Relaxed point defects in RbNbS2 (P63/mmc)

Each is one defect in a periodic cell, named by the atoms that it adds and removes. Nearby atoms may have rearranged, and its site needn't be the most stable one. Unless it was free, the lattice is the bulk crystal's, which may come from another functional.

Rb in place of one S atom (Nb18Rb19S35, charge +1), relaxed in r2SCAN:
72
Lattice="10.4569 0 0 5.2285 9.0559 0 0 0 16.1487" pbc="T T T"
Rb 10.458 6.041 0.035
Rb 12.186 9.048 0.034
Rb 8.72 9.053 0.035
Rb 5.226 3.003 0.07
Rb 6.996 6.049 0.079
Rb 13.926 6.042 0.073
Rb 10.447 1.994 1.727
S 3.391 2.025 2.548
S 7.063 2.023 2.545
S 8.747 4.937 2.546
S 12.164 4.942 2.548
S 5.232 5.034 2.52
S 10.45 8.044 2.544
S 6.907 8.124 2.545
S 13.999 8.123 2.545
Nb 5.226 3.013 4.049
Nb 13.937 6.036 4.05
Nb 3.446 0.01 4.069
Nb 6.99 0.008 4.067
Nb 6.975 6.038 4.051
Nb 10.448 5.994 4.07
Nb 1.756 3.026 4.226
Nb 8.686 3.035 4.227
Nb 5.228 9.016 4.229
S 3.528 2.009 5.632
S 6.925 2.002 5.634
S 5.229 5.031 5.562
S 8.689 5.067 5.639
S 12.221 5.067 5.633
S 6.993 8.009 5.64
S 10.446 8.041 5.567
S 13.91 8.013 5.636
S 10.453 2.009 5.67
Rb 1.743 3.017 8.113
Rb 5.229 3.034 8.103
Rb 8.712 3.014 8.113
Rb 3.5 6.029 8.104
Rb 6.959 6.029 8.108
Rb 10.459 6.042 8.105
Rb 12.185 9.047 8.104
Rb 8.722 9.054 8.105
Rb 15.682 9.055 8.114
S 1.751 1.002 10.594
S 5.228 0.988 10.593
S 8.705 1 10.593
S 3.483 4.022 10.564
S 6.977 4.023 10.563
S 10.458 4.032 10.594
S 5.23 7.048 10.563
S 8.733 7.054 10.592
S 12.184 7.051 10.593
Nb 3.494 0.001 12.129
Nb 1.756 3.026 12.104
Nb 5.233 3.015 12.078
Nb 8.709 3.027 12.103
Nb 6.983 6.044 12.079
Nb 10.462 6.044 12.129
Nb 13.941 6.044 12.078
Nb 5.233 9.048 12.102
Nb 12.197 9.055 12.128
S 1.739 1.006 13.635
S 8.715 1.006 13.632
S 10.456 4.019 13.635
S 3.542 4.057 13.583
S 6.916 4.058 13.582
S 5.23 6.975 13.581
S 5.229 1.023 13.658
S 8.703 7.036 13.658
S 12.215 7.034 13.658
Rb 5.222 8.79 15.847
Rb 1.962 3.145 15.855
Rb 8.487 3.142 15.854

Rb in place of one S atom (Nb18Rb19S35, charge +3), relaxed in r2SCAN:
72
Lattice="10.4569 0 0 5.2285 9.0559 0 0 0 16.1487" pbc="T T T"
Rb 5.223 3.014 0.009
Rb 6.977 6.039 0.013
Rb 13.936 6.032 0.01
Rb 10.388 1.945 1.994
S 3.429 2.024 2.54
S 7.023 2.026 2.535
S 5.235 5.036 2.533
S 8.738 4.992 2.527
S 12.179 4.983 2.539
S 6.944 8.091 2.529
S 13.978 8.087 2.533
S 10.45 8.046 2.563
Nb 3.453 0.011 4.078
Nb 6.981 0.003 4.074
Nb 5.224 3.015 4.056
Nb 6.99 6.048 4.059
Nb 10.452 6.001 4.078
Nb 13.935 6.037 4.057
Nb 1.929 3.135 4.217
Nb 8.506 3.165 4.219
Nb 5.243 8.792 4.224
S 10.449 2.004 5.177
S 6.892 1.993 5.649
S 5.232 5.033 5.574
S 10.449 8.044 5.571
S 3.556 2.006 5.653
S 8.682 5.119 5.669
S 12.232 5.1 5.658
S 7.034 7.979 5.669
S 13.88 7.987 5.654
Rb 10.457 0.028 8.108
Rb 8.742 3.002 8.108
Rb 12.169 2.999 8.113
Rb 10.464 6.058 8.15
Rb 12.18 9.045 8.144
Rb 8.737 9.051 8.148
Rb 5.23 3.038 8.152
Rb 3.506 6.027 8.156
Rb 6.953 6.026 8.168
S 1.748 0.999 10.592
S 5.229 0.992 10.605
S 8.71 1.001 10.591
S 3.473 4.015 10.575
S 6.981 4.014 10.577
S 10.456 4.03 10.592
S 8.727 7.049 10.604
S 12.189 7.049 10.605
S 5.227 7.054 10.578
Nb 3.493 0 12.126
Nb 6.973 0.001 12.125
Nb 1.75 3.022 12.103
Nb 5.23 3.014 12.09
Nb 8.715 3.023 12.103
Nb 6.982 6.041 12.09
Nb 10.462 6.043 12.127
Nb 13.939 6.039 12.09
Nb 5.233 9.052 12.103
S 1.742 1.006 13.625
S 5.229 1.016 13.646
S 8.716 1.006 13.625
S 3.513 4.038 13.596
S 6.932 4.042 13.589
S 10.458 4.021 13.625
S 5.226 6.994 13.587
S 8.704 7.036 13.647
S 12.211 7.037 13.646
Rb 1.881 3.099 15.901
Rb 8.556 3.12 15.872
Rb 5.235 8.86 15.862
Rb 10.463 6.061 16.137
Rb 8.736 9.049 16.138
Rb 12.183 9.046 16.136

Rb in place of one S atom (Nb18Rb19S35, charge -1, atomic moments summing to 1.8 μB), relaxed in r2SCAN:
72
Lattice="10.4569 0 0 5.2285 9.0559 0 0 0 16.1487" pbc="T T T"
Rb 3.484 0.001 0.065
Rb 5.222 3.018 0.092
Rb 10.457 6.028 0.064
Rb 13.933 6.032 0.097
Rb 6.998 6.05 0.11
Rb 12.184 9.046 0.063
Rb 10.446 1.994 1.915
S 3.425 2.027 2.531
S 7.031 2.02 2.53
S 5.235 5.037 2.528
S 8.736 4.96 2.536
S 12.182 4.97 2.533
S 10.449 8.043 2.531
S 6.921 8.106 2.537
S 13.981 8.1 2.532
Nb 3.471 0.002 4.065
Nb 5.225 3.009 4.063
Nb 6.981 6.042 4.064
Nb 10.453 6.018 4.065
Nb 13.932 6.038 4.064
Nb 12.193 9.051 4.064
Nb 1.841 3.074 4.218
Nb 8.607 3.071 4.218
Nb 5.221 8.933 4.221
S 3.551 1.978 5.648
S 6.903 1.972 5.644
S 10.456 2.011 5.57
S 5.231 5.033 5.576
S 8.706 5.099 5.643
S 12.204 5.103 5.648
S 7.029 8.009 5.643
S 10.448 8.042 5.575
S 13.873 8.01 5.644
Rb 10.453 0.009 8.047
Rb 8.72 3.009 8.046
Rb 12.192 3.012 8.048
Rb 5.229 3.038 8.076
Rb 3.504 6.027 8.076
Rb 6.955 6.026 8.076
Rb 10.454 6.045 8.077
Rb 8.723 9.047 8.078
Rb 12.178 9.042 8.078
S 1.747 1.004 10.582
S 5.228 0.993 10.587
S 8.708 1.002 10.581
S 3.48 4.02 10.56
S 6.982 4.021 10.559
S 10.458 4.027 10.582
S 12.188 7.048 10.586
S 5.231 7.052 10.558
S 8.732 7.052 10.586
Nb 3.492 0.002 12.119
Nb 1.753 3.024 12.103
Nb 5.235 3.018 12.079
Nb 8.713 3.024 12.101
Nb 6.983 6.044 12.078
Nb 10.462 6.041 12.118
Nb 13.944 6.043 12.078
Nb 5.233 9.051 12.101
Nb 12.198 9.055 12.119
S 1.741 1.005 13.635
S 8.712 1.004 13.631
S 10.456 4.022 13.635
S 3.534 4.052 13.592
S 6.927 4.055 13.591
S 5.233 6.986 13.589
S 5.229 1.021 13.655
S 8.706 7.037 13.654
S 12.213 7.035 13.655
Rb 1.94 3.128 15.925
Rb 8.504 3.118 15.922
Rb 5.212 8.819 15.914

Rb in place of one S atom (Nb18Rb19S35, charge -3), relaxed in r2SCAN:
72
Lattice="10.4569 0 0 5.2285 9.0559 0 0 0 16.1487" pbc="T T T"
Rb 3.498 0.019 0.076
Rb 6.961 0.014 0.072
Rb 5.224 3.044 0.085
Rb 7.029 6.106 0.119
Rb 10.455 6.064 0.067
Rb 13.932 6.059 0.105
Rb 10.432 1.963 1.883
S 7.033 2.049 2.521
S 3.423 2.062 2.518
S 8.738 4.973 2.535
S 12.185 4.989 2.521
S 5.242 5.065 2.519
S 6.908 8.142 2.537
S 13.985 8.126 2.528
S 10.447 8.068 2.553
Nb 3.46 0.04 4.078
Nb 6.967 0.023 4.078
Nb 5.226 3.033 4.061
Nb 10.455 6.03 4.074
Nb 6.986 6.071 4.06
Nb 13.932 6.065 4.061
Nb 1.839 3.1 4.2
Nb 8.61 3.095 4.206
Nb 5.221 8.962 4.218
S 6.908 1.995 5.645
S 10.461 2.044 5.567
S 5.233 5.059 5.575
S 8.698 5.119 5.639
S 12.205 5.123 5.648
S 7.022 8.032 5.643
S 13.872 8.037 5.647
S 10.44 8.064 5.577
S 3.546 2.007 5.65
Rb 10.45 0.034 8.023
Rb 8.719 3.032 8.021
Rb 12.199 3.038 8.026
Rb 3.491 0.015 8.059
Rb 6.95 0.013 8.06
Rb 5.234 3.067 8.059
Rb 3.506 6.05 8.059
Rb 6.952 6.05 8.064
Rb 10.45 6.065 8.056
S 3.486 4.047 10.545
S 6.985 4.048 10.545
S 5.236 7.076 10.543
S 1.753 1.03 10.564
S 5.236 1.025 10.571
S 8.715 1.032 10.562
S 10.464 4.055 10.564
S 8.738 7.079 10.569
S 12.198 7.076 10.567
Nb 3.502 0.032 12.105
Nb 6.975 0.023 12.1
Nb 10.463 0.02 12.083
Nb 5.236 3.046 12.07
Nb 12.213 3.049 12.083
Nb 8.716 3.052 12.085
Nb 6.991 6.069 12.066
Nb 10.474 6.071 12.104
Nb 13.947 6.065 12.067
S 1.746 1.025 13.625
S 8.709 1.029 13.625
S 3.527 4.074 13.587
S 6.94 4.082 13.584
S 10.458 4.052 13.624
S 5.241 7.012 13.577
S 8.714 7.066 13.635
S 5.235 1.048 13.652
S 12.223 7.061 13.65
Rb 8.512 3.138 15.948
Rb 5.195 8.855 15.9
Rb 1.918 3.134 15.952

Rb in place of one S atom (Nb18Rb19S35, charge +2, atomic moments summing to 0.9 μB), relaxed in r2SCAN:
72
Lattice="10.4569 0 0 5.2285 9.0559 0 0 0 16.1487" pbc="T T T"
Rb 5.221 3.015 0.024
Rb 6.979 6.04 0.031
Rb 13.935 6.03 0.026
Rb 10.378 1.95 2.022
S 3.433 2.024 2.537
S 7.018 2.028 2.533
S 5.237 5.038 2.533
S 8.741 4.995 2.528
S 12.182 4.98 2.538
S 6.953 8.09 2.528
S 13.975 8.081 2.533
S 10.451 8.044 2.552
Nb 3.478 0.009 4.072
Nb 5.223 3.011 4.061
Nb 6.995 6.049 4.064
Nb 10.46 6.019 4.074
Nb 13.931 6.035 4.061
Nb 12.187 9.049 4.065
Nb 1.922 3.125 4.226
Nb 8.501 3.172 4.238
Nb 5.251 8.782 4.239
S 10.443 2.001 5.191
S 3.562 1.992 5.65
S 6.882 1.968 5.641
S 5.233 5.034 5.574
S 10.453 8.045 5.57
S 13.852 7.993 5.643
S 8.708 5.142 5.664
S 12.221 5.107 5.654
S 7.07 7.989 5.662
Rb 10.457 0.026 8.091
Rb 5.23 3.039 8.137
Rb 8.74 3.003 8.09
Rb 12.165 2.997 8.093
Rb 3.505 6.028 8.139
Rb 6.95 6.025 8.149
Rb 10.467 6.061 8.142
Rb 12.18 9.046 8.136
Rb 8.742 9.053 8.141
S 1.748 0.999 10.586
S 5.23 0.994 10.6
S 8.709 1.002 10.585
S 3.472 4.015 10.57
S 6.98 4.015 10.571
S 10.455 4.03 10.586
S 8.725 7.049 10.598
S 12.191 7.049 10.6
S 5.226 7.053 10.572
Nb 3.494 0 12.124
Nb 6.973 0.001 12.125
Nb 1.748 3.021 12.102
Nb 5.228 3.017 12.09
Nb 8.712 3.024 12.101
Nb 6.979 6.041 12.089
Nb 10.461 6.044 12.124
Nb 13.94 6.037 12.09
Nb 5.232 9.051 12.101
S 1.741 1.005 13.628
S 8.716 1.007 13.63
S 3.51 4.037 13.605
S 6.932 4.044 13.597
S 10.457 4.022 13.628
S 5.227 6.995 13.596
S 5.23 1.018 13.651
S 8.703 7.036 13.652
S 12.212 7.037 13.651
Rb 1.866 3.089 15.917
Rb 8.561 3.115 15.886
Rb 5.233 8.868 15.879
Rb 10.464 6.058 16.146
Rb 12.184 9.047 16.146
Rb 8.737 9.051 16.146

Rb in place of one S atom (Nb18Rb19S35, charge -2, atomic moments summing to 0.9 μB), relaxed in r2SCAN:
72
Lattice="10.4569 0 0 5.2285 9.0559 0 0 0 16.1487" pbc="T T T"
Rb 3.493 0.035 0.059
Rb 6.953 0.02 0.057
Rb 5.213 3.037 0.074
Rb 10.466 6.047 0.055
Rb 13.921 6.049 0.092
Rb 7.004 6.077 0.108
Rb 10.476 1.98 1.895
S 3.429 2.056 2.53
S 7.034 2.053 2.527
S 8.74 4.981 2.539
S 12.182 4.999 2.529
S 5.238 5.061 2.523
S 6.922 8.13 2.534
S 10.446 8.069 2.533
S 13.982 8.123 2.522
Nb 3.47 0.026 4.066
Nb 6.963 0.02 4.063
Nb 5.226 3.034 4.064
Nb 10.45 6.048 4.066
Nb 6.985 6.07 4.065
Nb 13.931 6.065 4.06
Nb 1.839 3.105 4.212
Nb 8.611 3.104 4.216
Nb 5.227 8.956 4.215
S 3.548 2.002 5.649
S 6.906 1.991 5.639
S 10.456 2.04 5.569
S 5.231 5.059 5.575
S 8.705 5.125 5.641
S 12.204 5.132 5.649
S 7.029 8.035 5.643
S 13.871 8.038 5.64
S 10.448 8.07 5.576
Rb 10.453 0.035 8.037
Rb 8.719 3.034 8.033
Rb 12.194 3.038 8.038
Rb 3.494 0.016 8.072
Rb 6.953 0.015 8.072
Rb 5.235 3.065 8.067
Rb 3.506 6.054 8.069
Rb 6.952 6.05 8.072
Rb 10.452 6.071 8.068
S 3.485 4.045 10.547
S 6.986 4.045 10.547
S 5.236 7.078 10.545
S 1.753 1.032 10.566
S 5.23 1.023 10.571
S 8.715 1.035 10.568
S 10.462 4.055 10.561
S 8.736 7.078 10.569
S 12.191 7.074 10.57
Nb 3.498 0.026 12.106
Nb 6.97 0.029 12.103
Nb 10.466 0.02 12.087
Nb 5.238 3.043 12.07
Nb 8.72 3.059 12.093
Nb 12.206 3.051 12.086
Nb 6.991 6.069 12.065
Nb 10.463 6.065 12.104
Nb 13.947 6.067 12.066
S 1.745 1.027 13.624
S 5.231 1.046 13.646
S 8.711 1.028 13.625
S 3.531 4.076 13.579
S 6.935 4.08 13.584
S 10.463 4.051 13.624
S 5.238 7.01 13.578
S 8.71 7.064 13.643
S 12.22 7.062 13.642
Rb 1.933 3.135 15.926
Rb 8.5 3.133 15.941
Rb 5.204 8.852 15.893

Nb in place of one Rb atom (Nb19Rb17S36, charge -2, atomic moments summing to 2.9 μB), loosely relaxed in r2SCAN:
72
Lattice="10.4569 0 0 5.2285 9.0559 0 0 0 16.1487" pbc="T T T"
Rb 5.235 3.023 -0.001
Nb 15.67 9.046 1.059
S 3.491 2.016 2.521
S 6.965 2.015 2.513
S 10.475 2.028 2.523
S 5.227 5.025 2.512
S 8.703 5.024 2.511
S 12.201 5.024 2.511
S 13.89 8.021 2.507
S 6.997 8.058 2.519
S 10.451 8.054 2.509
Nb 10.447 6.03 4.032
Nb 15.678 9.051 4.043
Nb 3.492 0.009 4.057
Nb 6.953 0.011 4.058
Nb 1.755 3.018 4.058
Nb 5.226 3.016 4.052
Nb 8.692 3.01 4.057
Nb 3.488 6.014 4.059
Nb 6.952 6.02 4.058
S 3.493 2.016 5.59
S 6.962 2.013 5.589
S 10.453 2.022 5.586
S 5.225 5.022 5.59
S 8.711 5.03 5.572
S 12.187 5.035 5.575
S 6.976 8.042 5.586
S 10.454 8.036 5.575
S 13.931 8.043 5.586
Rb 0.001 0.001 8.056
Rb 3.493 0.001 8.056
Rb 6.964 -0.001 8.055
Rb 1.748 3.024 8.055
Rb 5.232 3.02 8.067
Rb 8.714 3.023 8.054
Rb 3.483 6.032 8.055
Rb 6.975 6.035 8.054
Rb 10.455 6.036 8.054
S 1.752 1.011 10.529
S 5.234 1.012 10.547
S 8.716 1.01 10.529
S 3.493 4.027 10.547
S 6.978 4.029 10.547
S 10.463 4.024 10.539
S 5.234 7.043 10.529
S 8.717 7.049 10.54
S 12.208 7.048 10.539
Nb 0.009 0.006 12.059
Nb 3.489 0.012 12.071
Nb 6.986 0.011 12.072
Nb 1.753 3.017 12.071
Nb 5.239 3.026 12.079
Nb 8.723 3.017 12.073
Nb 3.502 6.047 12.071
Nb 6.974 6.048 12.073
Nb 10.466 6.043 12.063
S 1.732 0.999 13.585
S 5.234 1.012 13.61
S 8.738 0.997 13.587
S 3.493 4.027 13.609
S 6.978 4.029 13.609
S 10.465 4.033 13.595
S 8.726 7.046 13.595
S 12.199 7.043 13.594
S 5.233 7.068 13.586
Rb 3.418 0.009 16.11
Rb 1.715 2.955 16.11
Rb 8.76 2.954 16.111
Rb 10.46 6.039 16.134
Rb 6.94 6.11 16.112
Rb 13.972 6.096 16.107
Rb 12.263 9.053 16.107

Nb in place of one Rb atom (Nb19Rb17S36, charge -4), loosely relaxed in r2SCAN:
72
Lattice="10.4569 0 0 5.2285 9.0559 0 0 0 16.1487" pbc="T T T"
Rb 7.088 0.002 0.01
Rb 5.22 3.019 0.016
Rb 3.545 6.138 0.008
Rb 8.666 9.055 -0.001
Nb 0.065 0.038 0.999
S 10.411 1.942 2.474
S 3.468 2.004 2.507
S 6.959 2.016 2.52
S 5.224 5.023 2.523
S 8.706 5.026 2.518
S 12.203 5.033 2.499
S 6.887 8.044 2.479
S 10.46 8.052 2.498
S 14.007 8.084 2.469
Nb 12.149 2.998 4.025
Nb 10.449 6.03 4.04
Nb 8.67 9.023 4.024
Nb 0.017 0.008 4.124
Nb 5.205 3.006 4.058
Nb 8.693 3.012 4.074
Nb 6.957 6.018 4.076
Nb 13.941 6.04 4.062
Nb 12.208 9.052 4.059
S 3.455 1.993 5.576
S 6.94 1.998 5.594
S 10.435 2.032 5.613
S 5.203 5.013 5.595
S 8.722 5.032 5.594
S 12.182 5.019 5.572
S 6.978 8.02 5.613
S 10.44 8.041 5.568
S 13.935 8.043 5.607
Rb 5.21 3.008 8.033
Rb 8.694 3.021 8.04
Rb 12.201 3.026 8.037
Rb 6.966 6.017 8.041
Rb 10.464 6.043 8.027
Rb 13.937 6.032 8.04
Rb 8.721 9.052 8.037
Rb 12.193 9.052 8.038
Rb 0.007 0.004 8.05
S 1.762 1.016 10.525
S 5.238 1.009 10.54
S 8.721 1.014 10.524
S 3.491 4.032 10.54
S 6.977 4.028 10.538
S 10.467 4.025 10.534
S 5.24 7.046 10.524
S 8.72 7.052 10.535
S 12.213 7.052 10.537
Nb 0.019 0.012 12.053
Nb 3.488 0.018 12.071
Nb 6.994 0.015 12.069
Nb 1.757 3.011 12.071
Nb 5.237 3.025 12.067
Nb 8.725 3.017 12.071
Nb 6.975 6.05 12.072
Nb 10.47 6.046 12.057
Nb 3.508 6.053 12.069
S 1.727 0.996 13.614
S 5.244 1.015 13.612
S 8.748 0.997 13.597
S 3.499 4.034 13.61
S 6.971 4.026 13.598
S 10.468 4.035 13.597
S 8.73 7.048 13.598
S 12.209 7.049 13.6
S 5.238 7.078 13.596
Rb 8.739 2.984 16.132
Rb 12.174 2.976 16.143
Rb 6.954 6.081 16.132
Rb 10.495 6.058 16.138

Nb in place of one Rb atom (Nb19Rb17S36, charge -1, atomic moments summing to 3.8 μB), loosely relaxed in r2SCAN:
72
Lattice="10.4569 0 0 5.2285 9.0559 0 0 0 16.1487" pbc="T T T"
Nb 15.681 9.052 0.951
S 3.489 2.013 2.511
S 6.971 2.012 2.512
S 10.457 2.011 2.523
S 5.229 5.03 2.512
S 8.708 5.026 2.503
S 12.202 5.024 2.504
S 6.973 8.049 2.523
S 13.936 8.045 2.522
S 10.453 8.054 2.504
Nb 3.483 0.001 4.047
Nb 6.962 -0.001 4.046
Nb 1.745 3.013 4.047
Nb 5.227 3.016 4.042
Nb 8.703 3.018 4.047
Nb 3.481 6.025 4.046
Nb 6.968 6.024 4.046
Nb 10.45 6.03 4.03
Nb 15.679 9.049 4.065
S 3.489 2.013 5.575
S 6.968 2.01 5.575
S 10.455 2.024 5.581
S 5.226 5.029 5.575
S 8.719 5.032 5.571
S 12.192 5.03 5.566
S 6.982 8.04 5.581
S 10.454 8.041 5.565
S 13.927 8.039 5.58
Rb 0.001 0.001 8.071
Rb 3.494 0.002 8.071
Rb 6.965 0 8.071
Rb 1.748 3.025 8.071
Rb 5.231 3.021 8.076
Rb 8.713 3.024 8.071
Rb 3.483 6.032 8.072
Rb 6.976 6.034 8.071
Rb 10.46 6.039 8.069
S 1.75 1.011 10.54
S 8.713 1.011 10.54
S 10.461 4.024 10.549
S 5.231 7.042 10.54
S 8.714 7.05 10.549
S 12.207 7.049 10.55
S 5.232 1.011 10.557
S 3.49 4.027 10.557
S 6.974 4.028 10.557
Nb 0.006 0.006 12.065
Nb 3.486 0.012 12.081
Nb 6.985 0.012 12.082
Nb 1.751 3.016 12.081
Nb 5.235 3.025 12.085
Nb 8.721 3.016 12.081
Nb 3.5 6.047 12.082
Nb 6.971 6.048 12.081
Nb 10.464 6.044 12.071
S 1.722 0.995 13.598
S 5.231 1.012 13.615
S 8.741 0.994 13.598
S 3.49 4.027 13.614
S 6.975 4.028 13.612
S 10.461 4.034 13.598
S 8.723 7.045 13.599
S 12.198 7.044 13.6
S 5.231 7.075 13.599
Rb 3.43 0.003 16.096
Rb 7.026 0 16.095
Rb 1.716 2.968 16.096
Rb 5.235 3.024 16.138
Rb 8.75 2.967 16.095
Rb 10.458 6.037 16.119
Rb 6.946 6.094 16.096
Rb 13.969 6.086 16.095

Nb in place of one Rb atom (Nb19Rb17S36, charge -3, atomic moments summing to 3.6 μB), loosely relaxed in r2SCAN:
72
Lattice="10.4569 0 0 5.2285 9.0559 0 0 0 16.1487" pbc="T T T"
Rb 5.233 3.022 0.012
Rb 10.458 6.038 0
Nb 15.663 9.04 1.137
S 3.492 2.016 2.523
S 6.967 2.016 2.517
S 10.473 2.059 2.523
S 5.229 5.025 2.516
S 8.701 5.023 2.519
S 12.206 5.019 2.513
S 7.026 8.039 2.518
S 13.855 8.001 2.492
S 10.451 8.06 2.511
Nb 0.004 0.002 4.05
Nb 10.45 6.032 4.036
Nb 3.497 0.013 4.067
Nb 6.946 0.016 4.065
Nb 1.762 3.019 4.067
Nb 5.228 3.017 4.057
Nb 8.689 3.01 4.068
Nb 3.49 6.004 4.066
Nb 6.952 6.017 4.068
S 3.499 2.019 5.601
S 6.959 2.015 5.599
S 10.458 2.022 5.602
S 5.226 5.018 5.599
S 8.715 5.031 5.576
S 12.188 5.037 5.581
S 6.98 8.045 5.601
S 10.456 8.033 5.582
S 13.938 8.047 5.591
Rb 0 -0.001 8.046
Rb 3.497 0.004 8.046
Rb 6.965 -0.001 8.04
Rb 1.752 3.024 8.045
Rb 8.712 3.023 8.041
Rb 6.975 6.034 8.04
Rb 10.454 6.035 8.043
Rb 13.939 6.034 8.039
Rb 5.234 3.022 8.065
S 1.75 1.01 10.518
S 5.234 1.013 10.541
S 8.715 1.01 10.518
S 3.493 4.028 10.54
S 6.978 4.03 10.542
S 10.462 4.025 10.533
S 5.232 7.043 10.518
S 8.717 7.05 10.533
S 12.207 7.048 10.532
Nb 0.007 0.006 12.051
Nb 3.488 0.012 12.063
Nb 6.986 0.012 12.064
Nb 1.753 3.017 12.063
Nb 5.238 3.027 12.074
Nb 8.722 3.016 12.065
Nb 3.502 6.047 12.064
Nb 6.971 6.049 12.065
Nb 10.464 6.043 12.057
S 1.733 1.001 13.573
S 5.232 1.012 13.607
S 8.735 1 13.574
S 3.491 4.027 13.607
S 6.977 4.029 13.608
S 10.464 4.032 13.592
S 8.724 7.048 13.592
S 12.199 7.044 13.59
S 5.233 7.066 13.574
Rb 3.392 0.01 16.114
Rb 7.05 0.005 16.108
Rb 1.703 2.93 16.115
Rb 8.765 2.934 16.119
Rb 3.529 6.104 16.109
Rb 6.925 6.123 16.118

Nb in place of one Rb atom (Nb19Rb17S36, charge +1, atomic moments summing to 2.3 μB), loosely relaxed in r2SCAN:
72
Lattice="10.4569 0 0 5.2285 9.0559 0 0 0 16.1487" pbc="T T T"
Nb 0.023 0.028 1.014
S 3.488 2.009 2.507
S 6.967 2.008 2.508
S 10.445 1.989 2.527
S 5.226 5.034 2.504
S 8.708 5.027 2.492
S 12.199 5.022 2.493
S 6.959 8.053 2.52
S 10.452 8.052 2.494
S 13.944 8.059 2.521
Nb 1.744 3.008 4.022
Nb 5.221 3.014 4.026
Nb 8.693 3.017 4.026
Nb 6.968 6.021 4.026
Nb 10.449 6.03 4.012
Nb 13.929 6.026 4.025
Nb 12.183 9.048 4.031
Nb 8.711 9.051 4.029
Nb 15.674 9.043 4.068
S 8.719 5.032 5.549
S 12.19 5.026 5.542
S 10.45 8.039 5.546
S 3.486 2.011 5.554
S 6.965 2.01 5.556
S 10.452 2.033 5.566
S 5.223 5.03 5.553
S 6.988 8.032 5.569
S 13.914 8.032 5.568
Rb 0.001 0.001 8.075
Rb 3.495 0.003 8.075
Rb 6.964 0.001 8.078
Rb 1.75 3.026 8.075
Rb 5.229 3.02 8.08
Rb 8.709 3.025 8.077
Rb 3.483 6.03 8.078
Rb 6.974 6.03 8.077
Rb 10.462 6.039 8.07
S 1.752 1.013 10.554
S 5.235 1.013 10.577
S 8.714 1.012 10.558
S 3.493 4.03 10.577
S 6.973 4.028 10.578
S 10.46 4.023 10.564
S 5.232 7.043 10.564
S 8.713 7.048 10.564
S 12.211 7.05 10.567
Nb 0.01 0.011 12.077
Nb 3.487 0.013 12.091
Nb 6.99 0.012 12.096
Nb 1.752 3.017 12.093
Nb 5.237 3.028 12.101
Nb 8.724 3.016 12.095
Nb 10.467 6.045 12.079
Nb 3.503 6.051 12.1
Nb 6.972 6.051 12.098
S 1.719 0.993 13.602
S 5.233 1.009 13.613
S 8.751 0.99 13.612
S 3.487 4.03 13.617
S 6.978 4.029 13.616
S 10.461 4.034 13.597
S 8.725 7.044 13.598
S 12.197 7.043 13.602
S 5.233 7.087 13.621
Rb 3.463 0.007 16.079
Rb 7.012 0.001 16.09
Rb 1.726 2.977 16.082
Rb 5.233 3.021 16.129
Rb 8.746 2.972 16.086
Rb 10.459 6.037 16.112
Rb 6.962 6.077 16.082
Rb 13.959 6.081 16.091

Nb in place of one S atom (Nb19Rb18S35, charge -1, atomic moments summing to 1.5 μB), loosely relaxed in r2SCAN:
72
Lattice="10.4569 0 0 5.2285 9.0559 0 0 0 16.1487" pbc="T T T"
Rb 10.454 0.111 0.036
Rb 5.229 3.041 0.004
Rb 10.462 5.959 0.001
Rb 6.951 6.074 0.014
Rb 13.961 6.074 0.013
Rb 8.728 9.044 0.015
Rb 12.178 9.051 0.02
S 3.582 1.988 2.519
S 6.884 1.99 2.526
S 5.233 5.022 2.507
S 8.741 4.978 2.474
S 12.184 4.967 2.467
S 10.45 8.009 2.491
S 6.966 8.09 2.475
S 13.942 8.093 2.467
Nb 10.452 2.897 2.776
Nb 10.452 0.07 3.954
Nb 10.459 6.019 4.019
Nb 3.499 6.057 4.027
Nb 6.957 6.063 4.027
Nb 8.731 9.028 4.038
Nb 12.167 9.021 4.039
Nb 5.227 3 4.102
Nb 2.108 3.086 4.167
Nb 8.345 3.105 4.175
S 10.459 2.164 5.339
S 6.928 8.096 5.535
S 13.977 8.096 5.532
S 5.232 5.074 5.566
S 8.673 5.14 5.619
S 12.247 5.125 5.62
S 10.45 7.991 5.559
S 3.609 1.878 5.725
S 6.858 1.875 5.716
Rb 10.451 0.119 7.948
Rb 1.751 3.02 8.017
Rb 8.711 3.029 8.02
Rb 5.233 3.07 8.102
Rb 10.463 6.006 8.077
Rb 3.517 6.085 8.055
Rb 6.939 6.084 8.06
Rb 8.719 8.968 8.086
Rb 12.183 8.976 8.085
S 1.752 1.014 10.558
S 5.228 1.013 10.568
S 8.707 1.017 10.556
S 3.479 4.048 10.563
S 6.982 4.048 10.564
S 10.46 4.018 10.571
S 8.728 7.035 10.585
S 12.192 7.039 10.585
S 5.23 7.082 10.557
Nb 3.496 0.006 12.099
Nb 6.97 0.009 12.098
Nb 10.46 0.022 12.088
Nb 1.754 3.027 12.095
Nb 5.233 3.037 12.084
Nb 8.714 3.028 12.095
Nb 10.464 6.03 12.115
Nb 6.971 6.065 12.096
Nb 13.954 6.065 12.095
S 1.749 1.003 13.617
S 5.228 1.025 13.631
S 8.709 1.006 13.617
S 10.46 4.005 13.634
S 3.505 4.056 13.609
S 6.955 4.055 13.609
S 8.717 7.045 13.638
S 12.202 7.05 13.639
S 5.23 7.076 13.63
Rb 1.909 2.995 16.068
Rb 8.549 2.999 16.066
